Relaxed structures from a DFT study of Ta substituting for Al at the Σ3 (111)[1-10] symmetric tilt grain boundary in CsCl-type RhAl

They can include metastable forms and reference structures, such as a clean host or a free molecule. Learned potentials proposed many of the starting structures, and made any amorphous part.

A periodic cell (Al63Rh64Ta), relaxed in r2SCAN:
128
Lattice="11.9142 0 0 0 11.9142 0 0 0 11.9142" pbc="T T T"
Rh 5.959 5.96 0
Rh 8.932 5.96 0
Rh 5.959 8.933 0
Rh 8.932 8.933 0
Ta 1.488 1.489 1.49
Al 4.502 1.489 1.489
Al 7.445 1.489 1.49
Al 10.389 1.489 1.49
Al 1.489 4.501 1.49
Al 4.476 4.476 1.489
Al 7.446 4.468 1.489
Al 10.415 4.477 1.49
Al 1.488 7.446 1.49
Al 4.467 7.446 1.49
Al 7.445 7.446 1.49
Al 10.424 7.446 1.49
Al 1.488 10.392 1.49
Al 4.476 10.416 1.49
Al 7.445 10.424 1.49
Al 10.415 10.416 1.49
Rh 2.994 2.993 2.995
Rh 5.96 2.983 2.984
Rh 8.932 2.983 2.984
Rh 11.898 2.993 2.995
Rh 2.982 5.96 2.983
Rh 5.959 5.96 2.98
Rh 8.932 5.96 2.98
Rh 11.909 5.96 2.983
Rh 2.982 8.932 2.984
Rh 5.958 8.932 2.979
Rh 8.932 8.933 2.979
Rh 11.909 8.932 2.983
Rh 2.994 11.899 2.995
Rh 5.959 11.91 2.984
Rh 8.931 11.91 2.984
Rh 11.897 11.899 2.996
Al 1.488 1.489 4.503
Al 4.477 1.489 4.479
Al 7.446 1.489 4.469
Al 10.414 1.489 4.479
Al 1.489 4.476 4.478
Al 4.483 4.483 4.485
Al 7.446 4.47 4.471
Al 10.408 4.483 4.485
Al 1.488 7.446 4.469
Al 4.47 7.446 4.471
Al 7.445 7.447 4.468
Al 10.421 7.446 4.471
Al 1.488 10.416 4.478
Al 4.483 10.409 4.484
Al 7.445 10.422 4.471
Al 10.408 10.409 4.484
Rh 5.959 -0.001 5.96
Rh 8.932 -0.001 5.961
Rh 2.982 2.983 5.961
Rh 5.959 2.979 5.96
Rh 8.932 2.979 5.96
Rh 11.909 2.983 5.961
Rh 2.978 5.96 5.96
Rh 5.959 5.96 5.96
Rh 8.932 5.96 5.96
Rh 11.913 5.96 5.96
Rh 2.978 8.933 5.96
Rh 5.959 8.932 5.961
Rh 8.932 8.932 5.961
Rh 11.913 8.933 5.96
Rh 2.982 11.91 5.961
Rh 11.909 11.909 5.961
Al 1.488 1.489 7.447
Al 4.468 1.489 7.447
Al 7.445 1.489 7.447
Al 10.424 1.489 7.447
Al 1.488 4.468 7.447
Al 4.47 4.471 7.447
Al 7.445 4.467 7.447
Al 10.421 4.47 7.447
Al 1.488 7.446 7.447
Al 4.467 7.446 7.447
Al 7.445 7.446 7.447
Al 10.424 7.446 7.447
Al 1.489 10.425 7.447
Al 4.47 10.422 7.447
Al 7.445 10.426 7.447
Al 10.421 10.422 7.447
Rh 5.959 -0.001 8.933
Rh 8.932 -0.001 8.934
Rh 2.982 2.983 8.933
Rh 5.959 2.979 8.933
Rh 8.932 2.979 8.934
Rh 11.909 2.983 8.933
Rh -0.001 5.959 8.934
Rh 2.978 5.96 8.934
Rh 5.959 5.96 8.933
Rh 8.932 5.96 8.933
Rh 2.978 8.933 8.934
Rh 5.959 8.933 8.933
Rh 8.931 8.933 8.933
Rh 11.913 8.932 8.934
Rh 2.982 11.909 8.933
Rh 11.909 11.909 8.933
Al 1.488 1.489 10.39
Al 4.477 1.489 10.415
Al 7.445 1.489 10.425
Al 10.414 1.489 10.415
Al 1.488 4.477 10.416
Al 4.483 4.483 10.409
Al 7.446 4.47 10.422
Al 10.408 4.484 10.409
Al 1.488 7.447 10.425
Al 4.47 7.446 10.423
Al 7.445 7.446 10.425
Al 10.421 7.446 10.422
Al 1.488 10.416 10.416
Al 4.483 10.409 10.409
Al 7.445 10.422 10.423
Al 10.408 10.409 10.409
Rh 2.994 2.993 11.898
Rh 5.96 2.983 11.91
Rh 8.932 2.983 11.91
Rh 11.897 2.994 11.899
Rh 2.982 5.961 11.911
Rh 11.909 5.96 11.91
Rh 2.982 8.933 11.91
Rh 11.909 8.933 11.911
Rh 2.993 11.899 11.899
Rh 5.959 11.909 11.91
Rh 8.931 11.909 11.91
Rh 11.896 11.9 11.898

A periodic cell (Al55Rh56Ta), relaxed in r2SCAN with the first 20 atoms held:
112
Lattice="8.4246 0 0 4.2123 7.2959 0 0 0 24.8671" pbc="T T T"
Rh 2.106 1.216 0
Rh 6.318 1.216 0
Rh 4.212 4.864 0
Rh 8.425 4.864 0
Al 0 0 1.223
Al 4.212 0 1.223
Al 2.106 3.648 1.223
Al 6.318 3.648 1.223
Rh 4.212 2.432 1.934
Rh 8.425 2.432 1.934
Rh 6.318 6.08 1.934
Rh 10.531 6.08 1.934
Rh 4.212 2.432 22.933
Rh 8.425 2.432 22.933
Rh 6.318 6.08 22.933
Rh 10.531 6.08 22.933
Al 0 0 23.644
Al 4.212 0 23.644
Al 2.106 3.648 23.644
Al 6.318 3.648 23.644
Al 2.105 1.215 2.702
Al 6.319 1.215 2.701
Al 4.212 4.864 2.702
Al 8.425 4.864 2.699
Rh 0 -0.001 3.674
Rh 6.32 3.648 3.674
Rh 10.529 3.648 3.674
Rh 8.425 7.293 3.674
Al 4.212 2.431 4.457
Al 8.425 2.43 4.469
Al 6.318 6.079 4.47
Al 10.532 6.079 4.469
Rh 2.107 1.215 5.35
Rh 6.317 1.215 5.349
Rh 4.212 4.862 5.349
Rh 8.425 4.863 5.348
Al 2.107 3.645 6.204
Al 6.317 3.645 6.204
Al 4.212 7.293 6.208
Al 8.424 7.295 6.205
Rh 4.212 2.43 7.069
Rh 8.424 2.43 7.065
Rh 6.32 6.076 7.065
Rh 10.529 6.076 7.064
Al 2.092 1.203 7.93
Al 6.332 1.204 7.93
Al 4.212 4.877 7.93
Al 8.424 4.86 7.908
Rh 6.333 3.652 8.754
Rh 10.516 3.652 8.754
Rh 4.212 7.292 8.762
Rh 8.424 7.275 8.756
Al 8.424 2.422 9.717
Al 6.314 6.078 9.717
Al 10.535 6.078 9.717
Ta 4.212 2.428 9.761
Rh 2.088 1.201 10.507
Rh 6.336 1.2 10.506
Rh 4.213 4.88 10.506
Rh 8.425 4.858 10.45
Al 6.375 3.678 11.241
Al 10.474 3.678 11.242
Al 8.424 7.226 11.242
Al 4.212 7.292 11.243
Rh 4.212 2.428 12.443
Rh 8.425 2.431 12.452
Rh 6.321 6.076 12.452
Rh 10.528 6.076 12.452
Al 2.106 3.64 13.688
Al 6.318 3.64 13.688
Al 4.212 7.289 13.684
Al 8.425 7.289 13.688
Rh 2.112 1.212 14.389
Rh 6.312 1.212 14.389
Rh 4.212 4.849 14.388
Rh 8.424 4.857 14.397
Al 4.212 2.425 15.193
Al 8.425 2.424 15.164
Al 6.317 6.074 15.163
Al 10.532 6.074 15.164
Rh 2.106 3.642 16.133
Rh 6.319 3.642 16.133
Rh 4.212 7.29 16.127
Rh 8.424 7.289 16.133
Al 2.106 1.21 16.931
Al 6.319 1.21 16.931
Al 4.212 4.859 16.931
Al 8.425 4.858 16.933
Rh 4.212 2.427 17.811
Rh 8.424 2.426 17.806
Rh 6.318 6.075 17.806
Rh 10.531 6.075 17.806
Al 2.106 3.644 18.665
Al 6.319 3.644 18.665
Al 4.212 7.292 18.663
Al 8.424 7.292 18.665
Rh 2.106 1.213 19.519
Rh 6.318 1.213 19.519
Rh 4.212 4.861 19.519
Rh 8.425 4.861 19.519
Al 4.212 2.43 20.399
Al 8.425 2.429 20.396
Al 6.318 6.078 20.396
Al 10.531 6.078 20.396
Rh 2.106 3.647 21.195
Rh 6.319 3.647 21.195
Rh 4.212 7.295 21.195
Rh 8.424 7.294 21.195
Al 2.106 1.215 22.163
Al 6.319 1.215 22.163
Al 4.212 4.864 22.162
Al 8.425 4.864 22.163

A periodic cell (Al55Rh56Ta), relaxed in r2SCAN with the first 20 atoms held:
112
Lattice="8.4246 0 0 4.2123 7.2959 0 0 0 24.8671" pbc="T T T"
Rh 2.106 1.216 0
Rh 6.318 1.216 0
Rh 4.212 4.864 0
Rh 8.425 4.864 0
Al 0 0 1.223
Al 4.212 0 1.223
Al 2.106 3.648 1.223
Al 6.318 3.648 1.223
Rh 4.212 2.432 1.934
Rh 8.425 2.432 1.934
Rh 6.318 6.08 1.934
Rh 10.531 6.08 1.934
Rh 4.212 2.432 22.933
Rh 8.425 2.432 22.933
Rh 6.318 6.08 22.933
Rh 10.531 6.08 22.933
Al 0 0 23.644
Al 4.212 0 23.644
Al 2.106 3.648 23.644
Al 6.318 3.648 23.644
Al 2.107 1.216 2.702
Al 6.318 1.216 2.702
Al 4.212 4.863 2.702
Al 8.424 4.864 2.701
Rh 2.105 3.648 3.671
Rh 6.32 3.648 3.671
Rh 4.212 7.295 3.669
Rh 8.425 7.294 3.67
Al 4.213 2.43 4.466
Al 8.425 2.431 4.466
Al 6.319 6.078 4.466
Al 10.53 6.078 4.466
Rh 2.107 1.215 5.345
Rh 6.318 1.215 5.345
Rh 4.213 4.86 5.345
Rh 8.425 4.862 5.348
Al 2.107 3.645 6.2
Al 6.319 3.645 6.2
Al 4.213 7.293 6.189
Al 8.425 7.294 6.2
Rh 4.213 2.429 7.059
Rh 8.425 2.427 7.054
Rh 6.317 6.077 7.053
Rh 10.533 6.077 7.054
Al 2.107 1.212 7.922
Al 6.319 1.212 7.922
Al 4.213 4.86 7.924
Al 8.425 4.859 7.932
Rh 2.108 3.642 8.737
Rh 6.317 3.642 8.737
Rh 4.213 7.293 8.745
Rh 8.425 7.293 8.736
Al 4.213 2.427 9.681
Al 8.425 2.456 9.678
Al 6.343 6.06 9.677
Al 10.507 6.06 9.677
Rh 2.116 1.215 10.468
Rh 6.309 1.216 10.469
Rh 4.213 4.847 10.472
Rh 8.425 4.859 10.493
Al 4.212 0.001 11.207
Al 2.111 3.639 11.207
Al 6.314 3.64 11.207
Ta 4.212 7.292 11.314
Rh 4.213 2.428 12.414
Rh 8.425 2.448 12.402
Rh 6.335 6.067 12.403
Rh 10.514 6.067 12.402
Al 2.104 3.642 13.668
Al 6.32 3.642 13.668
Al 8.424 7.287 13.668
Al 4.211 7.288 13.829
Rh 2.105 1.21 14.388
Rh 6.318 1.209 14.387
Rh 4.212 4.857 14.387
Rh 8.424 4.857 14.42
Al 4.212 2.425 15.158
Al 8.424 2.439 15.173
Al 6.329 6.067 15.174
Al 10.519 6.067 15.174
Rh 4.212 0.001 16.13
Rh 2.111 3.639 16.129
Rh 6.313 3.639 16.129
Rh 4.212 7.291 16.187
Al 2.111 1.214 16.935
Al 6.313 1.214 16.935
Al 4.212 4.853 16.935
Al 8.425 4.858 16.94
Rh 4.212 2.428 17.812
Rh 8.424 2.43 17.816
Rh 6.32 6.074 17.816
Rh 10.528 6.074 17.817
Al 2.106 3.644 18.664
Al 6.319 3.644 18.665
Al 4.212 7.293 18.691
Al 8.424 7.292 18.665
Rh 2.107 1.214 19.522
Rh 6.317 1.214 19.522
Rh 4.212 4.861 19.523
Rh 8.424 4.862 19.523
Al 4.212 2.43 20.399
Al 8.425 2.431 20.4
Al 6.319 6.078 20.4
Al 10.53 6.078 20.4
Rh 2.106 3.647 21.197
Rh 6.318 3.647 21.197
Rh 4.212 7.295 21.201
Rh 8.424 7.295 21.197
Al 2.107 1.216 22.163
Al 6.318 1.216 22.164
Al 4.212 4.863 22.164
Al 8.425 4.864 22.165

A slab (Al55Rh56Ta), relaxed in r2SCAN with the first 20 atoms held:
112
Lattice="8.4246 0 0 4.2123 7.2959 0 0 0 36.31" pbc="T T F"
Rh 4.208 2.438 16.63
Rh 8.42 2.438 16.63
Rh 6.314 6.086 16.63
Rh 10.526 6.086 16.63
Al 4.208 0.006 17.323
Al 8.421 0.006 17.323
Al 6.314 3.654 17.323
Al 10.527 3.654 17.323
Rh 2.102 1.222 18.542
Rh 6.314 1.222 18.542
Rh 4.208 4.87 18.542
Rh 8.42 4.87 18.542
Al 4.208 0.006 19.759
Al 8.421 0.006 19.759
Al 6.314 3.654 19.759
Al 10.527 3.654 19.759
Rh 4.208 2.438 20.448
Rh 8.42 2.438 20.448
Rh 6.314 6.086 20.448
Rh 10.526 6.086 20.448
Rh 4.211 2.442 6.402
Rh 8.423 2.429 6.478
Rh 6.307 6.094 6.478
Rh 10.54 6.094 6.478
Al 8.423 0.008 7.031
Al 6.346 3.673 7.056
Al 10.5 3.673 7.056
Al 8.423 7.27 7.057
Rh 2.075 1.206 8.053
Rh 6.347 1.206 8.053
Rh 4.211 4.906 8.052
Rh 8.423 4.871 8.09
Ta 4.211 2.44 8.774
Al 8.423 2.445 8.873
Al 6.322 6.084 8.872
Al 10.524 6.084 8.872
Rh 8.423 0.007 9.781
Rh 6.33 3.664 9.784
Rh 10.515 3.664 9.784
Rh 8.423 7.287 9.784
Al 2.093 1.216 10.592
Al 6.328 1.216 10.592
Al 4.21 4.884 10.592
Al 8.423 4.871 10.61
Rh 4.21 2.438 11.505
Rh 8.423 2.441 11.492
Rh 6.319 6.086 11.492
Rh 10.526 6.086 11.492
Al 4.21 0.007 12.321
Al 8.422 0.006 12.316
Al 6.316 3.654 12.321
Al 10.529 3.654 12.321
Rh 2.103 1.223 13.196
Rh 6.316 1.223 13.196
Rh 4.21 4.871 13.196
Rh 8.422 4.871 13.199
Al 4.209 2.438 14.087
Al 8.421 2.437 14.074
Al 6.314 6.086 14.074
Al 10.528 6.086 14.074
Rh 4.209 0.005 14.875
Rh 8.421 0.006 14.875
Rh 6.316 3.654 14.875
Rh 10.527 3.654 14.875
Al 2.101 1.222 15.836
Al 6.315 1.222 15.837
Al 4.208 4.871 15.836
Al 8.421 4.87 15.839
Al 2.102 1.222 21.248
Al 6.314 1.222 21.248
Al 4.208 4.87 21.248
Al 8.42 4.87 21.248
Rh 4.208 0.006 22.202
Rh 8.42 0.006 22.202
Rh 6.314 3.654 22.202
Rh 10.526 3.654 22.202
Al 4.208 2.438 23.013
Al 8.42 2.438 23.013
Al 6.314 6.086 23.013
Al 10.526 6.086 23.013
Rh 2.102 1.222 23.877
Rh 6.314 1.222 23.877
Rh 4.208 4.87 23.877
Rh 8.42 4.87 23.877
Al 4.208 0.007 24.754
Al 8.42 0.007 24.753
Al 6.314 3.655 24.754
Al 10.526 3.655 24.754
Rh 4.208 2.439 25.588
Rh 8.42 2.439 25.588
Rh 6.314 6.087 25.588
Rh 10.526 6.087 25.588
Al 2.102 1.223 26.476
Al 6.314 1.223 26.476
Al 4.208 4.871 26.475
Al 8.42 4.871 26.476
Rh 4.208 0.008 27.26
Rh 8.42 0.008 27.26
Rh 6.314 3.656 27.26
Rh 10.526 3.656 27.26
Al 4.208 2.44 28.316
Al 8.42 2.44 28.317
Al 6.314 6.088 28.316
Al 10.526 6.088 28.316
Rh 2.102 1.225 28.96
Rh 6.314 1.225 28.96
Rh 4.208 4.873 28.96
Rh 8.42 4.873 28.96
Al 4.208 0.008 29.818
Al 8.42 0.008 29.818
Al 6.314 3.656 29.818
Al 10.526 3.656 29.818

A slab (Al55Rh56Ta), relaxed in r2SCAN with the first 20 atoms held:
112
Lattice="8.4246 0 0 4.2123 7.2959 0 0 0 36.31" pbc="T T F"
Rh 4.208 2.438 16.63
Rh 8.42 2.438 16.63
Rh 6.314 6.086 16.63
Rh 10.526 6.086 16.63
Al 4.208 0.006 17.323
Al 8.421 0.006 17.323
Al 6.314 3.654 17.323
Al 10.527 3.654 17.323
Rh 2.102 1.222 18.542
Rh 6.314 1.222 18.542
Rh 4.208 4.87 18.542
Rh 8.42 4.87 18.542
Al 4.208 0.006 19.759
Al 8.421 0.006 19.759
Al 6.314 3.654 19.759
Al 10.527 3.654 19.759
Rh 4.208 2.438 20.448
Rh 8.42 2.438 20.448
Rh 6.314 6.086 20.448
Rh 10.526 6.086 20.448
Rh 8.413 2.404 6.444
Rh 6.285 6.09 6.443
Rh 10.542 6.09 6.443
Rh 4.201 2.431 6.523
Al 4.201 0.005 7.106
Al 6.302 3.642 7.106
Al 10.525 3.642 7.106
Ta 12.626 7.294 7.092
Rh 2.108 1.222 8.073
Rh 6.294 1.222 8.073
Rh 4.202 4.846 8.075
Rh 8.414 4.862 8.073
Al 4.202 2.429 8.916
Al 8.414 2.446 8.882
Al 6.322 6.07 8.881
Al 10.506 6.07 8.881
Rh 6.309 3.648 9.791
Rh 10.519 3.648 9.791
Rh 8.414 7.293 9.791
Rh 12.627 7.294 9.781
Al 2.099 1.216 10.599
Al 6.306 1.216 10.599
Al 4.202 4.86 10.6
Al 8.415 4.862 10.591
Rh 4.203 2.431 11.501
Rh 8.415 2.426 11.494
Rh 6.305 6.083 11.494
Rh 10.526 6.083 11.494
Al 8.416 0 12.333
Al 6.311 3.649 12.319
Al 10.521 3.649 12.319
Al 8.416 7.294 12.319
Rh 2.098 1.217 13.199
Rh 6.31 1.218 13.199
Rh 4.204 4.866 13.199
Rh 8.417 4.865 13.192
Al 4.205 2.434 14.078
Al 8.417 2.435 14.075
Al 6.312 6.082 14.075
Al 10.523 6.082 14.075
Rh 4.205 0.002 14.875
Rh 8.418 0.003 14.879
Rh 6.312 3.651 14.876
Rh 10.523 3.651 14.876
Al 2.101 1.221 15.836
Al 6.313 1.221 15.836
Al 4.207 4.869 15.836
Al 8.419 4.869 15.835
Al 2.102 1.222 21.248
Al 6.314 1.221 21.248
Al 4.208 4.869 21.248
Al 8.42 4.869 21.248
Rh 4.208 0.004 22.202
Rh 8.42 0.005 22.202
Rh 6.314 3.653 22.202
Rh 10.526 3.653 22.202
Al 4.208 2.437 23.013
Al 8.42 2.437 23.013
Al 6.314 6.084 23.013
Al 10.526 6.084 23.013
Rh 2.101 1.22 23.878
Rh 6.314 1.22 23.878
Rh 4.207 4.868 23.878
Rh 8.42 4.868 23.878
Al 4.207 0.004 24.754
Al 8.42 0.004 24.754
Al 6.314 3.652 24.754
Al 10.526 3.652 24.754
Rh 4.207 2.436 25.588
Rh 8.42 2.436 25.588
Rh 6.314 6.084 25.588
Rh 10.526 6.084 25.588
Al 2.101 1.22 26.476
Al 6.313 1.22 26.476
Al 4.207 4.868 26.476
Al 8.42 4.868 26.476
Rh 4.207 0.005 27.26
Rh 8.42 0.005 27.26
Rh 6.314 3.653 27.26
Rh 10.526 3.653 27.26
Al 4.207 2.437 28.317
Al 8.42 2.437 28.317
Al 6.314 6.084 28.317
Al 10.526 6.084 28.317
Rh 2.101 1.221 28.96
Rh 6.314 1.221 28.96
Rh 4.207 4.869 28.96
Rh 8.42 4.869 28.96
Al 4.207 0.004 29.819
Al 8.42 0.004 29.819
Al 6.313 3.652 29.819
Al 10.526 3.652 29.819

A slab (Al55Rh56Ta), relaxed in r2SCAN with the first 20 atoms held:
112
Lattice="8.4246 0 0 4.2123 7.2959 0 0 0 36.31" pbc="T T F"
Rh 4.208 2.438 16.63
Rh 8.42 2.438 16.63
Rh 6.314 6.086 16.63
Rh 10.526 6.086 16.63
Al 4.208 0.006 17.323
Al 8.421 0.006 17.323
Al 6.314 3.654 17.323
Al 10.527 3.654 17.323
Rh 2.102 1.222 18.542
Rh 6.314 1.222 18.542
Rh 4.208 4.87 18.542
Rh 8.42 4.87 18.542
Al 4.208 0.006 19.759
Al 8.421 0.006 19.759
Al 6.314 3.654 19.759
Al 10.527 3.654 19.759
Rh 4.208 2.438 20.448
Rh 8.42 2.438 20.448
Rh 6.314 6.086 20.448
Rh 10.526 6.086 20.448
Rh 4.207 2.438 6.5
Rh 8.42 2.438 6.5
Rh 6.313 6.086 6.5
Rh 10.526 6.086 6.5
Al 4.207 0.007 7.134
Al 8.42 0.007 7.134
Al 6.314 3.655 7.134
Al 10.526 3.655 7.134
Rh 2.101 1.222 8.091
Rh 6.313 1.222 8.091
Rh 4.207 4.87 8.092
Rh 8.42 4.87 8.091
Al 4.207 2.439 8.887
Al 8.42 2.439 8.887
Al 6.314 6.087 8.887
Al 10.526 6.087 8.887
Rh 4.207 0.006 9.799
Rh 8.42 0.006 9.799
Rh 6.314 3.654 9.799
Rh 10.526 3.654 9.799
Al 2.101 1.222 10.591
Al 6.314 1.222 10.591
Al 4.207 4.87 10.591
Al 8.42 4.87 10.591
Rh 4.207 2.438 11.499
Rh 8.42 2.438 11.499
Rh 6.314 6.086 11.499
Rh 10.526 6.086 11.499
Al 4.207 0.005 12.319
Al 8.42 0.005 12.32
Al 6.314 3.653 12.319
Al 10.526 3.653 12.319
Rh 2.102 1.222 13.199
Rh 6.314 1.222 13.199
Rh 4.208 4.87 13.199
Rh 8.42 4.87 13.199
Al 4.208 2.437 14.073
Al 8.42 2.437 14.073
Al 6.314 6.085 14.073
Al 10.526 6.085 14.073
Rh 4.208 0.005 14.877
Rh 8.42 0.005 14.877
Rh 6.314 3.654 14.877
Rh 10.526 3.654 14.877
Al 2.102 1.222 15.833
Al 6.314 1.222 15.833
Al 4.208 4.87 15.833
Al 8.42 4.87 15.832
Al 2.102 1.222 21.244
Al 6.314 1.222 21.244
Al 4.208 4.869 21.244
Al 8.42 4.869 21.242
Rh 4.208 0.004 22.203
Rh 8.42 0.005 22.205
Rh 6.315 3.653 22.204
Rh 10.526 3.653 22.204
Al 4.208 2.437 23.005
Al 8.42 2.437 23.008
Al 6.314 6.084 23.009
Al 10.526 6.084 23.009
Rh 2.104 1.221 23.881
Rh 6.312 1.221 23.881
Rh 4.208 4.867 23.881
Rh 8.42 4.869 23.877
Al 4.208 0.01 24.754
Al 8.42 0.003 24.762
Al 2.107 3.648 24.752
Al 6.308 3.648 24.752
Rh 4.208 2.434 25.621
Rh 8.42 2.435 25.586
Rh 6.314 6.083 25.586
Rh 10.526 6.083 25.586
Al 8.42 4.866 26.449
Al 2.097 1.216 26.476
Al 6.319 1.216 26.476
Al 4.208 4.873 26.477
Rh 8.42 0.003 27.293
Rh 6.326 3.658 27.269
Rh 10.514 3.658 27.269
Rh 8.42 7.283 27.272
Al 8.42 2.446 28.302
Al 6.323 6.077 28.303
Al 10.517 6.077 28.303
Ta 4.208 2.434 28.445
Rh 8.42 4.867 28.946
Rh 2.063 1.198 28.981
Rh 6.353 1.197 28.981
Rh 4.208 4.91 28.98
Al 8.42 0.001 29.886
Al 6.38 3.687 29.861
Al 10.461 3.687 29.861
Al 8.42 7.223 29.862
